Relaxed point defects in Fe3Ga (Pm-3m)

Each is one defect in a periodic cell, named by the atoms that it adds and removes. Nearby atoms may have rearranged, and its site needn't be the most stable one. Unless it was free, the lattice is the bulk crystal's, which may come from another functional.

One interstitial H atom (Fe27Ga9H, net moment 65.4 μB), relaxed in r2SCAN with the lattice free:
37
Lattice="10.939 -3.6456 7.2923 3.6456 -7.2923 10.939 10.9384 -10.9384 10.9384" pbc="T T T"
Fe 5.5 -3.619 5.446
Fe 5.498 -5.441 7.273
Fe 5.5 -7.27 9.092
Fe 9.144 -7.262 9.084
Fe 10.964 -5.439 9.087
Fe 9.146 -9.091 10.903
Ga 3.672 -7.272 10.905
Ga 7.328 -7.269 10.905
Ga 10.962 -7.259 10.905
Fe 9.145 -10.913 12.73
Fe 12.793 -10.95 12.734
Fe 7.33 -9.088 12.732
Fe 10.931 -9.088 12.733
H 12.792 -9.089 12.734
Fe 14.653 -9.089 12.735
Fe 12.791 -12.735 14.557
Ga 7.327 -10.906 14.554
Ga 10.962 -10.918 14.56
Ga 14.621 -10.918 14.563
Fe 12.792 -9.09 14.595
Fe 12.79 -14.521 16.38
Fe 10.96 -12.736 16.382
Fe 14.619 -12.738 16.381
Fe 18.26 -12.739 16.38
Fe 12.789 -10.92 16.379
Ga 10.962 -14.555 18.209
Ga 14.617 -14.552 18.209
Ga 18.261 -14.558 18.203
Fe 12.787 -12.735 18.204
Fe 16.442 -12.735 18.203
Fe 14.614 -16.381 20.027
Fe 18.261 -16.377 20.026
Fe 16.439 -14.55 20.028
Fe 16.437 -16.38 21.812
Fe 20.08 -16.38 21.845
Fe 20.084 -18.204 23.673
Fe 20.087 -20.028 25.5
